Relaxed crystal structures

ZnNiPt2O6 (Cmmm), relaxed in r2SCAN:
{"group": "Cmmm", "cell": {"a": 6.92, "b": 9.745, "c": 3.141}, "sites": [["Zn", "2a", 0, 0, 0], ["Ni", "2b", 0.5, 0, 0], ["Pt", "4f", 0.25, 0.25, 0.5], ["O", "4j", 0, 0.1443, 0.5], ["O", "8p", 0.1962, 0.3743, 0]]}

PtO2 (C2/m), relaxed in r2SCAN:
{"group": "C2/m", "cell": {"a": 14.524, "b": 3.135, "c": 4.417, "beta": 91.32}, "sites": [["Pt", "2a", 0, 0, 0], ["Pt", "4i", 0.6591, 0, 0.513], ["O", "4i", 0.1131, 0, 0.2677], ["O", "4i", 0.546, 0, 0.7637], ["O", "4i", 0.2227, 0, 0.7257]]}
